Relaxed surfaces of Ba3MgSb2O9 (P63/mmc)

Miller indices refer to the conventional cell with roughly a = 5.8 Å, c = 14.5 Å. A slab's termination, or an adsorbate's site, needn't be the most stable one. Unless it was free, the lattice is the bulk crystal's, which may come from another functional.

A (11-20) slab (18 Ba, 6 Mg, 54 O and 12 Sb atoms), relaxed in r2SCAN:
90
Lattice="10.148 0 0 0 14.4581 0 0 0 24.544" pbc="T T F"
O 6.08 0.997 8.058
O 7.795 3.615 8.095
O 6.08 6.232 8.058
O 4.068 8.226 8.058
O 2.353 10.844 8.095
O 4.068 13.461 8.058
Sb 6.971 2.173 9.224
Sb 6.971 5.056 9.224
Sb 3.177 9.402 9.224
Sb 3.177 12.285 9.224
Ba 3.739 1.254 9.273
O 5.457 3.615 9.335
Ba 3.739 5.975 9.273
Ba 6.409 8.483 9.273
O 4.691 10.844 9.335
Ba 6.409 13.205 9.273
O 8.727 1.276 9.388
O 8.727 5.953 9.388
O 1.421 8.505 9.388
O 1.421 13.182 9.388
Ba 10.106 3.615 9.484
Ba 0.042 10.844 9.484
Mg 0 0 9.782
Mg 0 7.229 9.782
O 7.696 3.615 10.663
O 2.452 10.844 10.663
O 1.048 1.238 10.822
O 6.123 1.204 10.772
O 1.048 5.991 10.822
O 6.123 6.025 10.772
O 4.025 8.433 10.772
O 9.1 8.467 10.822
O 9.1 13.22 10.822
O 4.025 13.254 10.772
O 2.569 3.615 10.942
O 7.579 10.844 10.942
Mg 5.074 0 12.272
O 3.553 1.292 12.272
Ba 8.362 1.386 12.272
Sb 1.874 2.197 12.272
O 0.338 3.615 12.272
Ba 5.277 3.615 12.272
Sb 1.874 5.032 12.272
Ba 8.362 5.843 12.272
O 3.553 5.937 12.272
Mg 5.074 7.229 12.272
O 6.595 8.521 12.272
Ba 1.786 8.616 12.272
Sb 8.274 9.426 12.272
Ba 4.871 10.844 12.272
O 9.81 10.844 12.272
Sb 8.274 12.261 12.272
Ba 1.786 13.072 12.272
O 6.595 13.166 12.272
O 2.569 3.615 13.601
O 7.579 10.844 13.601
O 1.048 1.238 13.722
O 1.048 5.991 13.722
O 9.1 8.467 13.722
O 9.1 13.22 13.722
O 6.123 1.204 13.772
O 6.123 6.025 13.772
O 4.025 8.433 13.772
O 4.025 13.254 13.772
O 7.696 3.615 13.881
O 2.452 10.844 13.881
Mg 0 0 14.762
Mg 0 7.229 14.762
Ba 10.106 3.615 15.06
Ba 0.042 10.844 15.06
O 8.727 1.276 15.156
O 5.457 3.615 15.209
O 8.727 5.953 15.156
O 1.421 8.505 15.156
O 4.691 10.844 15.209
O 1.421 13.182 15.156
Ba 3.739 1.254 15.271
Sb 6.971 2.173 15.32
Sb 6.971 5.056 15.32
Ba 3.739 5.975 15.271
Ba 6.409 8.483 15.271
Sb 3.177 9.402 15.32
Sb 3.177 12.285 15.32
Ba 6.409 13.205 15.271
O 7.795 3.615 16.449
O 2.353 10.844 16.449
O 6.08 0.997 16.486
O 6.08 6.232 16.486
O 4.068 8.226 16.486
O 4.068 13.461 16.486

A (11-20) slab with H added as an adsorbate (18 Ba, 1 H, 6 Mg, 54 O and 12 Sb atoms), relaxed in r2SCAN with the first 54 atoms held:
91
Lattice="10.148 0 0 0 14.4581 0 0 0 24.544" pbc="T T F"
O 6.08 0.997 6.808
O 7.795 3.615 6.845
O 6.08 6.232 6.808
O 4.068 8.226 6.808
O 2.353 10.844 6.845
O 4.068 13.461 6.808
Ba 3.739 1.254 8.023
Sb 6.971 2.173 7.974
Sb 6.971 5.056 7.974
Ba 3.739 5.975 8.023
Ba 6.409 8.483 8.023
Sb 3.177 9.402 7.974
Sb 3.177 12.285 7.974
Ba 6.409 13.205 8.023
O 8.727 1.276 8.138
O 5.457 3.615 8.085
O 8.727 5.953 8.138
O 1.421 8.505 8.138
O 4.691 10.844 8.085
O 1.421 13.182 8.138
Ba 10.106 3.615 8.234
Ba 0.042 10.844 8.234
Mg 0 0 8.532
Mg 0 7.229 8.532
O 7.696 3.615 9.413
O 2.452 10.844 9.413
O 6.123 1.204 9.522
O 6.123 6.025 9.522
O 4.025 8.433 9.522
O 4.025 13.254 9.522
O 1.048 1.238 9.572
O 1.048 5.991 9.572
O 9.1 8.467 9.572
O 9.1 13.22 9.572
O 2.569 3.615 9.692
O 7.579 10.844 9.692
Mg 5.074 0 11.022
O 3.553 1.292 11.022
Ba 8.362 1.386 11.022
Sb 1.874 2.197 11.022
O 0.338 3.615 11.022
Ba 5.277 3.615 11.022
Sb 1.874 5.032 11.022
Ba 8.362 5.843 11.022
O 3.553 5.937 11.022
Mg 5.074 7.229 11.022
O 6.595 8.521 11.022
Ba 1.786 8.616 11.022
Sb 8.274 9.426 11.022
Ba 4.871 10.844 11.022
O 9.81 10.844 11.022
Sb 8.274 12.261 11.022
Ba 1.786 13.072 11.022
O 6.595 13.166 11.022
O 2.575 3.603 12.362
O 7.572 10.848 12.357
O 1.048 1.223 12.476
O 6.109 1.21 12.503
O 1.05 5.988 12.482
O 6.113 6.018 12.527
O 4.031 8.459 12.538
O 9.103 8.469 12.482
O 9.103 13.214 12.49
O 7.681 3.611 12.64
O 2.449 10.889 12.621
O 4.074 13.356 12.704
Mg 10.143 7.222 13.53
Mg 10.143 0 13.555
Ba 10.095 3.607 13.817
Ba 10.136 10.821 13.823
O 8.681 1.245 13.91
Ba 3.716 1.342 13.942
O 8.716 5.945 13.914
O 1.427 8.506 13.912
O 5.427 3.598 13.957
Ba 3.739 5.952 14.03
O 4.677 10.881 13.992
Sb 3.138 12.233 14.032
O 1.457 13.219 13.964
Ba 6.525 13.214 13.96
Sb 6.942 2.161 14.072
Sb 6.963 5.045 14.07
Ba 6.446 8.467 14.056
Sb 3.183 9.369 14.103
O 6.006 0.961 15.197
O 7.762 3.592 15.209
O 6.066 6.209 15.243
O 2.355 10.838 15.222
O 4.088 8.216 15.271
O 3.998 13.371 15.434
H 3.816 13.037 16.32

A (11-20) slab (18 Ba, 6 Mg, 54 O and 12 Sb atoms), relaxed in HSE06+D4 with the first 54 atoms held:
90
Lattice="10.148 0 0 0 14.4581 0 0 0 24.544" pbc="T T F"
O 6.08 0.997 6.808
O 7.795 3.615 6.845
O 6.08 6.232 6.808
O 4.068 8.226 6.808
O 2.353 10.844 6.845
O 4.068 13.461 6.808
Ba 3.739 1.254 8.023
Sb 6.971 2.173 7.974
Sb 6.971 5.056 7.974
Ba 3.739 5.975 8.023
Ba 6.409 8.483 8.023
Sb 3.177 9.402 7.974
Sb 3.177 12.285 7.974
Ba 6.409 13.205 8.023
O 8.727 1.276 8.138
O 5.457 3.615 8.085
O 8.727 5.953 8.138
O 1.421 8.505 8.138
O 4.691 10.844 8.085
O 1.421 13.182 8.138
Ba 10.106 3.615 8.234
Ba 0.042 10.844 8.234
Mg 0 0 8.532
Mg 0 7.229 8.532
O 7.696 3.615 9.413
O 2.452 10.844 9.413
O 6.123 1.204 9.522
O 6.123 6.025 9.522
O 4.025 8.433 9.522
O 4.025 13.254 9.522
O 1.048 1.238 9.572
O 1.048 5.991 9.572
O 9.1 8.467 9.572
O 9.1 13.22 9.572
O 2.569 3.615 9.692
O 7.579 10.844 9.692
Mg 5.074 0 11.022
O 3.553 1.292 11.022
Ba 8.362 1.386 11.022
Sb 1.874 2.197 11.022
O 0.338 3.615 11.022
Ba 5.277 3.615 11.022
Sb 1.874 5.032 11.022
Ba 8.362 5.843 11.022
O 3.553 5.937 11.022
Mg 5.074 7.229 11.022
O 6.595 8.521 11.022
Ba 1.786 8.616 11.022
Sb 8.274 9.426 11.022
Ba 4.871 10.844 11.022
O 9.81 10.844 11.022
Sb 8.274 12.261 11.022
Ba 1.786 13.072 11.022
O 6.595 13.166 11.022
O 2.562 3.615 12.336
O 7.586 10.844 12.336
O 1.059 1.243 12.468
O 6.125 1.213 12.494
O 1.059 5.986 12.468
O 6.125 6.016 12.494
O 4.023 8.442 12.494
O 9.089 8.472 12.468
O 4.023 13.245 12.494
O 9.089 13.215 12.468
O 7.691 3.615 12.6
O 2.457 10.844 12.6
Mg 0 0 13.479
Mg 0 7.229 13.479
Ba 10.095 3.615 13.767
Ba 0.053 10.844 13.767
O 8.725 1.29 13.852
O 5.472 3.615 13.919
O 8.725 5.94 13.852
O 1.423 8.519 13.852
O 4.676 10.844 13.919
O 1.423 13.169 13.852
Ba 3.757 1.248 13.984
Sb 6.974 2.179 14.024
Sb 6.974 5.05 14.024
Ba 3.757 5.981 13.984
Ba 6.391 8.477 13.984
Sb 3.174 9.408 14.024
Sb 3.174 12.279 14.024
Ba 6.391 13.21 13.984
O 7.792 3.615 15.147
O 2.356 10.844 15.147
O 6.091 1.001 15.183
O 6.091 6.228 15.183
O 4.057 8.23 15.183
O 4.057 13.457 15.183

A (11-20) slab with H added as an adsorbate (18 Ba, 1 H, 6 Mg, 54 O and 12 Sb atoms, net moment 1 μB), relaxed in HSE06+D4 with the first 54 atoms held:
91
Lattice="10.148 0 0 0 14.4581 0 0 0 24.544" pbc="T T F"
O 6.08 0.997 6.808
O 7.795 3.615 6.845
O 6.08 6.232 6.808
O 4.068 8.226 6.808
O 2.353 10.844 6.845
O 4.068 13.461 6.808
Ba 3.739 1.254 8.023
Sb 6.971 2.173 7.974
Sb 6.971 5.056 7.974
Ba 3.739 5.975 8.023
Ba 6.409 8.483 8.023
Sb 3.177 9.402 7.974
Sb 3.177 12.285 7.974
Ba 6.409 13.205 8.023
O 8.727 1.276 8.138
O 5.457 3.615 8.085
O 8.727 5.953 8.138
O 1.421 8.505 8.138
O 4.691 10.844 8.085
O 1.421 13.182 8.138
Ba 10.106 3.615 8.234
Ba 0.042 10.844 8.234
Mg 0 0 8.532
Mg 0 7.229 8.532
O 7.696 3.615 9.413
O 2.452 10.844 9.413
O 6.123 1.204 9.522
O 6.123 6.025 9.522
O 4.025 8.433 9.522
O 4.025 13.254 9.522
O 1.048 1.238 9.572
O 1.048 5.991 9.572
O 9.1 8.467 9.572
O 9.1 13.22 9.572
O 2.569 3.615 9.692
O 7.579 10.844 9.692
Mg 5.074 0 11.022
O 3.553 1.292 11.022
Ba 8.362 1.386 11.022
Sb 1.874 2.197 11.022
O 0.338 3.615 11.022
Ba 5.277 3.615 11.022
Sb 1.874 5.032 11.022
Ba 8.362 5.843 11.022
O 3.553 5.937 11.022
Mg 5.074 7.229 11.022
O 6.595 8.521 11.022
Ba 1.786 8.616 11.022
Sb 8.274 9.426 11.022
Ba 4.871 10.844 11.022
O 9.81 10.844 11.022
Sb 8.274 12.261 11.022
Ba 1.786 13.072 11.022
O 6.595 13.166 11.022
O 2.568 3.601 12.34
O 7.577 10.852 12.324
O 1.059 1.23 12.467
O 6.115 1.228 12.467
O 1.059 5.979 12.476
O 6.113 5.988 12.488
O 4.02 8.472 12.501
O 9.098 8.465 12.462
O 9.093 13.225 12.464
O 7.679 3.604 12.604
O 2.47 10.896 12.574
O 4.066 13.354 12.674
Mg 10.141 7.228 13.5
Mg 10.14 14.452 13.515
Ba 10.079 3.612 13.779
O 1.439 8.52 13.843
Ba 10.117 10.816 13.829
Ba 3.759 1.327 13.895
O 8.694 1.269 13.855
O 5.444 3.591 13.914
O 8.717 5.92 13.852
O 4.659 10.886 13.938
O 1.464 13.21 13.89
Sb 6.951 2.162 14.02
Sb 6.964 5.038 14.017
Ba 3.771 5.985 13.982
Sb 3.18 9.384 14.042
Sb 3.132 12.228 13.973
Ba 6.536 13.168 13.978
Ba 6.454 8.511 14.111
O 6.024 0.96 15.137
O 7.759 3.591 15.15
O 6.075 6.203 15.184
O 4.074 8.237 15.211
O 2.361 10.84 15.155
O 3.969 13.358 15.377
H 3.809 13.016 16.26
